Relaxed structures from a DFT study of the Lomer edge dislocation in GaP (F-43m)

They can include metastable forms and reference structures, such as a clean host or a free molecule. Learned potentials proposed many of the starting structures, and made any amorphous part.

A clean dipole's atoms and cell (140 Ga and 140 P atoms), relaxed in r2SCAN:
280
Lattice="19.7264 -19.3547 -1.8958 18.6126 19.3547 2.01 0 0 7.7104" pbc="T T T"
Ga 19.504 -18.681 0.044
P 21.506 -17.298 0.047
Ga 23.776 -13.144 0.048
P 21.873 -11.747 0.047
Ga 19.936 -7.622 0.049
Ga 23.814 -7.464 0.034
Ga 27.748 -7.506 0.037
P 29.766 -6.186 0.035
P 21.796 -6.144 0.04
P 25.769 -6.027 0.027
Ga 5.381 -2.11 0.027
Ga 28.125 -1.977 -0.022
Ga 23.006 -1.93 0.039
P 13.568 -1.226 0.045
P 7.457 -0.836 0.018
P 3.496 -0.706 0.019
Ga 16.107 -13.199 0.058
Ga 19.932 -13.167 0.05
P 14.275 -11.776 0.078
P 18.034 -11.811 0.056
P 25.739 -11.739 0.052
Ga 12.379 -7.782 0.079
Ga 16.139 -7.757 0.066
Ga 8.552 -7.731 0.064
P 10.467 -6.501 0.069
P 14.236 -6.432 0.072
P 6.725 -6.31 0.051
P 17.969 -6.316 0.059
Ga 11.695 -2.616 0.094
Ga 9.232 -2.441 0.068
Ga 15.553 -2.429 0.055
Ga 19.172 -2.114 0.053
Ga 35.95 -2.078 0.116
Ga 32.061 -2.038 0.108
P 17.145 -0.762 0.067
P 34.069 -0.688 0.119
P 20.911 -0.612 0.053
P 30.167 -0.642 0.123
Ga 26.578 -0.174 0.251
P 11.396 1.223 0.936
P 9.554 1.951 1.84
P 27.921 -3.346 1.948
Ga 13.187 0.069 1.93
Ga 7.548 0.525 1.943
Ga 3.664 0.665 1.945
Ga 23.898 1.237 1.903
P 5.696 2.006 1.941
Ga 11.942 6.011 1.94
P 9.966 7.482 1.949
Ga 17.846 -15.94 1.975
Ga 21.697 -15.928 1.975
P 15.978 -14.561 1.983
P 19.811 -14.544 1.976
P 23.693 -14.545 1.971
Ga 14.296 -10.447 2.001
Ga 18.084 -10.443 1.982
Ga 21.917 -10.346 1.971
Ga 25.758 -10.307 1.964
P 12.424 -9.087 2.002
P 16.187 -9.093 1.993
P 19.976 -9.009 1.974
P 23.832 -8.884 1.964
P 27.739 -8.941 1.967
Ga 10.415 -5.221 2.001
Ga 14.109 -5.141 2.01
Ga 6.794 -4.987 1.982
Ga 17.83 -4.978 1.999
Ga 29.817 -4.796 1.974
Ga 21.668 -4.745 1.969
Ga 25.788 -4.593 1.959
P 12.221 -3.849 2.026
P 8.68 -3.713 1.996
P 15.871 -3.667 2.016
P 5.062 -3.458 1.958
P 19.583 -3.456 1.984
P 31.852 -3.425 2.025
P 23.539 -3.261 1.962
Ga 16.732 0.583 1.996
Ga 20.48 0.724 1.981
Ga 34.218 0.678 2.05
P 14.646 1.887 1.996
P 18.46 2.105 1.986
P 21.978 2.49 1.961
Ga 15.897 6.143 1.979
Ga 7.934 6.179 1.957
Ga 19.688 6.333 1.982
Ga 23.49 6.38 1.971
P 13.878 7.458 1.968
P 17.734 7.641 1.99
P 21.564 7.703 2.005
Ga 11.958 11.726 1.951
Ga 15.827 11.741 1.989
Ga 19.685 11.781 2.018
P 13.922 13.132 1.985
P 17.78 13.138 2.008
P 21.587 13.188 2.033
Ga 20.097 17.287 2.024
P 18.214 18.665 2.021
Ga 30.277 0.722 2.063
P 32.321 2.088 2.06
P 36.229 2.054 2.056
P 28.518 2.46 2.139
Ga 30.959 6.294 2.108
Ga 27.199 6.514 2.12
P 29.137 7.723 2.1
P 25.289 7.791 2.069
Ga 23.417 11.769 2.05
P 26.167 2.349 2.205
Ga 26.595 -0.289 2.806
P 24.439 -0.061 3.749
Ga 25.503 3.963 3.68
Ga 9.942 3.283 3.841
Ga 19.507 -18.68 3.899
P 21.503 -17.297 3.903
Ga 16.104 -13.199 3.912
Ga 19.931 -13.166 3.903
Ga 23.776 -13.145 3.896
P 14.273 -11.774 3.929
P 18.031 -11.81 3.909
P 21.873 -11.745 3.899
P 25.737 -11.736 3.876
Ga 12.377 -7.795 3.931
Ga 16.144 -7.768 3.925
Ga 8.548 -7.739 3.917
Ga 19.948 -7.634 3.904
Ga 23.815 -7.467 3.895
Ga 27.748 -7.511 3.899
P 10.466 -6.515 3.922
P 14.239 -6.452 3.931
P 6.725 -6.313 3.91
P 17.984 -6.339 3.912
P 29.773 -6.201 3.9
P 21.799 -6.145 3.898
P 25.767 -6.032 3.89
Ga 11.64 -2.583 3.929
Ga 9.188 -2.429 3.917
Ga 15.442 -2.331 3.922
Ga 5.373 -2.106 3.887
Ga 19.173 -2.113 3.917
Ga 23.044 -1.913 3.887
Ga 28.124 -1.86 3.878
P 13.393 -1.082 3.937
P 7.441 -0.815 3.896
P 17.125 -0.754 3.924
P 3.491 -0.702 3.874
P 20.924 -0.611 3.906
Ga 14.213 3.235 3.912
Ga 5.867 3.389 3.867
Ga 18.08 3.444 3.918
Ga 21.707 3.714 3.917
P 12.034 4.539 3.871
P 7.93 4.707 3.855
P 16.032 4.756 3.914
P 19.786 5.021 3.925
P 23.545 5.094 3.939
Ga 9.958 8.934 3.867
Ga 13.862 8.885 3.891
Ga 17.715 9.016 3.919
P 11.931 10.311 3.88
P 15.771 10.347 3.912
P 19.633 10.4 3.941
Ga 14.024 14.523 3.918
Ga 17.905 14.52 3.937
P 16.02 15.903 3.935
Ga 35.954 -2.078 3.969
Ga 32.07 -2.041 3.956
P 34.074 -0.688 3.974
P 30.195 -0.625 3.987
Ga 32.637 3.433 3.993
P 30.901 4.959 4.034
Ga 21.539 9.034 3.952
Ga 29.106 9.027 4.023
Ga 25.253 9.091 3.991
P 27.184 10.321 3.999
P 23.38 10.44 3.976
Ga 21.722 14.551 3.961
P 19.858 15.926 3.951
Ga 28.949 3.742 4.056
P 27.252 5.277 4.116
Ga 24.22 1.21 5.68
Ga 17.848 -15.939 5.831
Ga 21.686 -15.925 5.831
P 15.986 -14.558 5.84
P 19.806 -14.541 5.832
P 23.668 -14.536 5.829
Ga 18.087 -10.446 5.839
Ga 21.921 -10.348 5.829
Ga 25.776 -10.334 5.821
P 19.979 -9.01 5.834
P 27.745 -8.953 5.825
P 23.845 -8.899 5.821
Ga 10.418 -5.227 5.845
Ga 14.099 -5.132 5.848
Ga 6.802 -4.978 5.835
Ga 17.832 -4.986 5.826
Ga 29.808 -4.777 5.812
Ga 21.664 -4.745 5.823
Ga 25.753 -4.58 5.809
P 12.21 -3.835 5.849
P 8.695 -3.705 5.846
P 15.876 -3.677 5.817
P 5.061 -3.461 5.812
P 19.581 -3.462 5.838
P 23.525 -3.253 5.817
P 27.887 -3.328 5.758
Ga 7.54 0.581 5.816
Ga 3.654 0.664 5.802
Ga 20.552 0.737 5.834
P 5.669 2.015 5.801
P 9.564 1.97 5.847
P 18.483 2.101 5.843
P 22.164 2.416 5.792
Ga 11.937 6.02 5.804
Ga 15.891 6.145 5.844
Ga 7.933 6.187 5.751
P 9.963 7.489 5.784
P 13.875 7.462 5.815
P 17.722 7.652 5.849
Ga 11.963 11.718 5.813
Ga 15.829 11.738 5.845
P 13.923 13.13 5.842
Ga 14.295 -10.451 5.859
P 12.428 -9.083 5.866
P 16.189 -9.098 5.853
P 31.848 -3.418 5.878
Ga 13.086 0.148 5.911
Ga 16.727 0.586 5.856
Ga 30.323 0.733 5.928
Ga 34.236 0.679 5.905
P 14.59 1.91 5.861
P 32.353 2.087 5.919
P 36.238 2.055 5.912
Ga 19.674 6.356 5.851
Ga 23.52 6.361 5.92
P 21.579 7.687 5.885
P 25.279 7.818 5.933
Ga 19.682 11.783 5.866
Ga 23.42 11.763 5.907
P 17.779 13.139 5.861
P 21.589 13.184 5.886
Ga 20.096 17.288 5.878
P 18.214 18.665 5.876
P 28.616 2.428 5.997
Ga 30.954 6.297 5.955
Ga 27.189 6.564 6.022
P 29.142 7.739 5.96
P 26.525 1.812 6.5
P 10.825 0.335 6.669
P 24.302 0 7.685
Ga 5.832 3.401 7.724
Ga 9.725 3.48 7.71
Ga 21.762 3.718 7.71
P 11.952 4.581 7.72
P 7.801 4.844 7.703
Ga 9.961 8.916 7.725
Ga 13.859 8.878 7.749
P 11.93 10.302 7.739
Ga 14.135 3.24 7.789
Ga 18.078 3.447 7.766
Ga 32.652 3.433 7.849
P 16.007 4.746 7.769
P 19.809 5.004 7.754
P 23.69 4.965 7.808
Ga 17.71 9.02 7.779
Ga 21.521 9.055 7.798
P 15.765 10.345 7.771
P 19.621 10.414 7.794
P 23.375 10.443 7.836
Ga 14.021 14.526 7.773
Ga 17.906 14.519 7.793
Ga 21.721 14.548 7.814
P 16.02 15.904 7.79
P 19.859 15.927 7.805
Ga 25.649 3.6 7.894
Ga 28.996 3.765 7.914
P 30.935 4.975 7.888
P 27.241 5.23 7.906
Ga 29.112 9.033 7.885
Ga 25.255 9.103 7.862
P 27.188 10.326 7.86
